Relaxed crystal structures

NaMgBO3 (C2/m), relaxed in r2SCAN+rVV10:
{"group": "C2/m", "cell": {"a": 8.615, "b": 5.059, "c": 5.456, "beta": 101.06}, "sites": [["Mg", "2a", 0, 0, 0], ["Mg", "2c", 0, 0, 0.5], ["Na", "4i", 0.3334, 0, 0.2561], ["B", "4i", 0.6662, 0, 0.2493], ["O", "4i", 0.8133, 0, 0.1872], ["O", "8j", 0.5919, 0.2345, 0.2817]]}
